Relaxed structures: Fm-3m Co2FeAl(111) on P-3m1 MgCl2(0001)

3 cells of Co2FeAl(111) on 4 of MgCl2(0001), with [11-2] along [11-20]; the film is strained by +4.6% and +4.6% in the plane and −5.1% along its normal. The learned potential PET-MAD placed the film on the substrate, for up to three pairs of terminations. DFT then relaxed up to 6 Å on each side of the interface, with the rest of the substrate held and the rest of the film rigid, and the same atoms of each slab alone.

The interface (12 Al, 32 Cl, 24 Co, 12 Fe and 16 Mg atoms), relaxed in r2SCAN+rVV10:
96
Lattice="7.2295 0 0 -3.6148 6.261 0 0 0 48" pbc="T T F"
Cl 1.804 1.04 6.882
Cl 5.419 1.04 6.882
Cl -0.004 4.17 6.882
Cl 3.611 4.17 6.882
Mg 1.801 3.126 8.26
Mg 5.416 3.126 8.26
Mg -0.007 6.256 8.26
Mg 3.608 6.256 8.26
Cl -0.005 2.082 9.625
Cl 3.61 2.082 9.625
Cl -1.812 5.213 9.625
Cl 1.802 5.213 9.625
Cl 1.807 1.044 12.718
Cl 5.422 1.044 12.718
Cl 0 4.174 12.718
Cl 3.615 4.174 12.718
Mg 0 0 14.084
Mg 3.615 0 14.084
Mg -1.807 3.13 14.084
Mg 1.807 3.13 14.084
Cl 0 2.087 15.45
Cl 3.615 2.087 15.45
Cl -1.807 5.218 15.45
Cl 1.807 5.218 15.45
Cl 1.807 1.044 18.563
Cl 5.422 1.044 18.563
Cl 0 4.174 18.563
Cl 3.615 4.174 18.563
Mg 0 0 19.929
Mg 3.615 0 19.929
Mg -1.807 3.13 19.929
Mg 1.807 3.13 19.929
Cl 0 2.087 21.295
Cl 3.615 2.087 21.295
Cl -1.807 5.218 21.295
Cl 1.807 5.218 21.295
Cl 1.777 0.996 24.294
Cl 5.4 1.014 24.298
Cl -0.033 4.141 24.309
Cl 3.579 4.147 24.302
Mg 1.781 3.091 25.654
Mg 5.387 3.092 25.668
Mg -0.032 6.231 25.664
Mg 3.584 6.227 25.673
Cl -0.007 2.054 27.033
Cl 3.578 2.05 27.026
Cl -1.847 5.164 27.038
Cl 1.762 5.197 27.037
Co 4.959 0.103 29.721
Co 1.33 2.178 29.71
Co -2.284 4.257 29.789
Fe 3.719 2.15 30.546
Fe 0.179 4.268 30.546
Fe 0.112 0.133 30.553
Co 2.531 0.063 31.122
Co -1.111 2.22 31.122
Co 2.591 4.266 31.125
Al 4.952 0.092 32.066
Al 1.332 2.181 32.058
Al -2.275 4.274 32.106
Co 0.128 0.1 32.86
Co 3.742 2.177 32.859
Co 0.138 4.267 32.857
Fe 2.541 0.095 33.636
Fe -1.075 2.183 33.638
Fe 2.541 4.268 33.638
Co 4.951 0.095 34.449
Co 1.336 2.181 34.446
Co -2.279 4.269 34.463
Al 0.13 0.093 35.294
Al 3.745 2.18 35.294
Al 0.13 4.267 35.294
Co 2.54 0.093 36.067
Co -1.075 2.18 36.067
Co 2.54 4.267 36.067
Fe 4.95 0.093 36.841
Fe 1.335 2.18 36.841
Fe -2.28 4.267 36.841
Co 0.13 0.093 37.614
Co 3.745 2.18 37.614
Co 0.13 4.267 37.614
Al 2.54 0.093 38.388
Al -1.075 2.18 38.388
Al 2.54 4.267 38.388
Co 4.95 0.093 39.161
Co 1.335 2.18 39.161
Co -2.28 4.267 39.161
Fe 0.13 0.093 39.934
Fe 3.745 2.18 39.934
Fe 0.13 4.267 39.934
Co 2.54 0.093 40.708
Co -1.075 2.18 40.708
Co 2.54 4.267 40.708
Al 4.95 0.093 41.481
Al 1.335 2.18 41.481
Al -2.28 4.267 41.481

The strained slab of Fm-3m Co2FeAl(111) alone (12 Al, 24 Co and 12 Fe atoms), relaxed in r2SCAN+rVV10:
48
Lattice="7.2295 0 0 -3.6148 6.261 0 0 0 25.6" pbc="T T F"
Co 4.934 0.076 6.873
Co 1.319 2.163 6.873
Co -2.296 4.25 6.873
Fe 0.115 0.077 7.666
Fe 3.729 2.164 7.666
Fe 0.115 4.251 7.666
Co 2.524 0.077 8.23
Co -1.091 2.164 8.23
Co 2.524 4.251 8.23
Al 4.934 0.076 9.2
Al 1.319 2.163 9.2
Al -2.296 4.25 9.2
Co 0.114 0.076 9.978
Co 3.729 2.163 9.978
Co 0.114 4.25 9.978
Fe 2.524 0.077 10.758
Fe -1.091 2.164 10.758
Fe 2.524 4.251 10.758
Co 4.934 0.077 11.575
Co 1.319 2.164 11.575
Co -2.295 4.251 11.575
Al 0.114 0.076 12.413
Al 3.729 2.163 12.413
Al 0.114 4.25 12.413
Co 2.524 0.076 13.187
Co -1.091 2.163 13.187
Co 2.524 4.25 13.187
Fe 4.934 0.076 13.96
Fe 1.319 2.163 13.96
Fe -2.296 4.25 13.96
Co 0.114 0.076 14.734
Co 3.729 2.163 14.734
Co 0.114 4.25 14.734
Al 2.524 0.076 15.507
Al -1.091 2.163 15.507
Al 2.524 4.25 15.507
Co 4.934 0.076 16.28
Co 1.319 2.163 16.28
Co -2.296 4.25 16.28
Fe 0.114 0.076 17.054
Fe 3.729 2.163 17.054
Fe 0.114 4.25 17.054
Co 2.524 0.076 17.827
Co -1.091 2.163 17.827
Co 2.524 4.25 17.827
Al 4.934 0.076 18.601
Al 1.319 2.163 18.601
Al -2.296 4.25 18.601

The interface (12 Al, 32 Cl, 24 Co, 12 Fe and 16 Mg atoms), relaxed in r2SCAN+rVV10:
96
Lattice="7.2295 0 0 -3.6148 6.261 0 0 0 48" pbc="T T F"
Cl 1.804 1.04 6.865
Cl 5.419 1.04 6.865
Cl -0.004 4.17 6.865
Cl 3.611 4.17 6.865
Mg 1.801 3.126 8.243
Mg 5.416 3.126 8.243
Mg -0.007 6.256 8.243
Mg 3.608 6.256 8.243
Cl -0.005 2.082 9.608
Cl 3.61 2.082 9.608
Cl -1.812 5.213 9.608
Cl 1.802 5.213 9.608
Cl 1.807 1.044 12.701
Cl 5.422 1.044 12.701
Cl 0 4.174 12.701
Cl 3.615 4.174 12.701
Mg 0 0 14.067
Mg 3.615 0 14.067
Mg -1.807 3.13 14.067
Mg 1.807 3.13 14.067
Cl 0 2.087 15.433
Cl 3.615 2.087 15.433
Cl -1.807 5.218 15.433
Cl 1.807 5.218 15.433
Cl 1.807 1.044 18.546
Cl 5.422 1.044 18.546
Cl 0 4.174 18.546
Cl 3.615 4.174 18.546
Mg 0 0 19.912
Mg 3.615 0 19.912
Mg -1.807 3.13 19.912
Mg 1.807 3.13 19.912
Cl 0 2.087 21.278
Cl 3.615 2.087 21.278
Cl -1.807 5.218 21.278
Cl 1.807 5.218 21.278
Cl 1.821 1.031 24.349
Cl 5.432 1.038 24.332
Cl 3.628 4.148 24.333
Cl 0.002 4.161 24.33
Mg -1.796 3.117 25.716
Mg 1.826 3.124 25.71
Mg 0.012 6.232 25.709
Mg 3.612 6.252 25.698
Cl 3.642 2.032 27.102
Cl 0.031 2.1 27.081
Cl -1.839 5.211 27.079
Cl 1.822 5.202 27.073
Fe 4.103 1.25 29.993
Fe 0.491 3.263 30
Fe -3.083 5.359 30.001
Co 6.525 1.19 30.662
Co 2.909 3.294 30.675
Co -0.688 5.377 30.663
Al 1.713 1.195 31.397
Al 5.325 3.282 31.393
Al 1.707 5.379 31.401
Co 4.123 1.193 32.236
Co 0.511 3.29 32.239
Co 4.113 5.37 32.239
Fe 6.532 1.201 33.089
Fe 2.917 3.282 33.093
Fe -0.703 5.372 33.089
Co 5.326 3.286 33.849
Co 1.711 5.373 33.847
Co 1.71 1.199 33.85
Al 4.121 1.195 34.658
Al 0.505 3.285 34.659
Al 4.119 5.371 34.659
Co 6.531 1.199 35.497
Co 2.917 3.286 35.497
Co -0.698 5.373 35.497
Fe 1.712 1.199 36.27
Fe 5.327 3.286 36.27
Fe 1.712 5.373 36.27
Co 4.122 1.199 37.044
Co 0.507 3.286 37.044
Co 4.122 5.373 37.044
Al 6.531 1.199 37.817
Al 2.917 3.286 37.817
Al -0.698 5.373 37.817
Co 1.712 1.199 38.591
Co 5.327 3.286 38.591
Co 1.712 5.373 38.591
Fe 4.122 1.199 39.364
Fe 0.507 3.286 39.364
Fe 4.122 5.373 39.364
Co 6.531 1.199 40.138
Co 2.917 3.286 40.138
Co -0.698 5.373 40.138
Al 1.712 1.199 40.911
Al 5.327 3.286 40.911
Al 1.712 5.373 40.911
Co 4.122 1.199 41.684
Co 0.507 3.286 41.684
Co 4.122 5.373 41.684

The strained slab of Fm-3m Co2FeAl(111) alone (12 Al, 24 Co and 12 Fe atoms), relaxed in r2SCAN+rVV10:
48
Lattice="7.2295 0 0 -3.6148 6.261 0 0 0 25.6" pbc="T T F"
Fe 4.123 1.195 6.906
Fe 0.508 3.282 6.906
Fe 4.123 5.369 6.906
Co 6.532 1.194 7.573
Co 2.917 3.281 7.573
Co -0.697 5.368 7.573
Al 1.712 1.194 8.31
Al 5.327 3.281 8.31
Al 1.712 5.368 8.31
Co 4.122 1.193 9.148
Co 0.507 3.28 9.148
Co 4.122 5.367 9.148
Fe 6.532 1.193 10.002
Fe 2.917 3.28 10.002
Fe -0.698 5.367 10.002
Co 1.713 1.195 10.762
Co 5.327 3.282 10.762
Co 1.713 5.369 10.762
Al 4.122 1.193 11.573
Al 0.507 3.28 11.573
Al 4.122 5.367 11.573
Co 6.533 1.196 12.413
Co 2.918 3.283 12.413
Co -0.697 5.37 12.413
Fe 1.713 1.196 13.187
Fe 5.328 3.283 13.187
Fe 1.713 5.37 13.187
Co 4.123 1.196 13.96
Co 0.508 3.283 13.96
Co 4.123 5.37 13.96
Al 6.533 1.196 14.734
Al 2.918 3.283 14.734
Al -0.697 5.37 14.734
Co 1.713 1.196 15.507
Co 5.328 3.283 15.507
Co 1.713 5.37 15.507
Fe 4.123 1.196 16.28
Fe 0.508 3.283 16.28
Fe 4.123 5.37 16.28
Co 6.533 1.196 17.054
Co 2.918 3.283 17.054
Co -0.697 5.37 17.054
Al 1.713 1.196 17.827
Al 5.328 3.283 17.827
Al 1.713 5.37 17.827
Co 4.123 1.196 18.601
Co 0.508 3.283 18.601
Co 4.123 5.37 18.601

The strained slab of Fm-3m Co2FeAl(111) alone (12 Al, 24 Co and 12 Fe atoms), relaxed in r2SCAN+rVV10:
48
Lattice="7.2295 0 0 -3.6148 6.261 0 0 0 25.6" pbc="T T F"
Al 5.078 1.812 6.889
Al 1.464 3.899 6.889
Al -2.151 5.986 6.889
Co 0.258 1.811 7.585
Co 3.873 3.898 7.585
Co 0.258 5.985 7.585
Fe 2.668 1.811 8.309
Fe -0.947 3.898 8.309
Fe 2.668 5.985 8.309
Co 5.077 1.81 9.218
Co 1.462 3.897 9.218
Co -2.152 5.984 9.218
Al 0.257 1.809 9.99
Al 3.872 3.897 9.99
Al 0.257 5.983 9.99
Co 2.667 1.809 10.747
Co -0.948 3.896 10.747
Co 2.667 5.983 10.747
Fe 5.078 1.812 11.584
Fe 1.463 3.899 11.584
Fe -2.151 5.986 11.584
Co 0.259 1.813 12.413
Co 3.874 3.9 12.413
Co 0.259 5.987 12.413
Al 2.669 1.813 13.187
Al -0.946 3.9 13.187
Al 2.669 5.987 13.187
Co 5.079 1.813 13.96
Co 1.464 3.9 13.96
Co -2.151 5.987 13.96
Fe 0.259 1.813 14.734
Fe 3.874 3.9 14.734
Fe 0.259 5.987 14.734
Co 2.669 1.813 15.507
Co -0.946 3.9 15.507
Co 2.669 5.987 15.507
Al 5.079 1.813 16.28
Al 1.464 3.9 16.28
Al -2.151 5.987 16.28
Co 0.259 1.813 17.054
Co 3.874 3.9 17.054
Co 0.259 5.987 17.054
Fe 2.669 1.813 17.827
Fe -0.946 3.9 17.827
Fe 2.669 5.987 17.827
Co 5.079 1.813 18.601
Co 1.464 3.9 18.601
Co -2.151 5.987 18.601
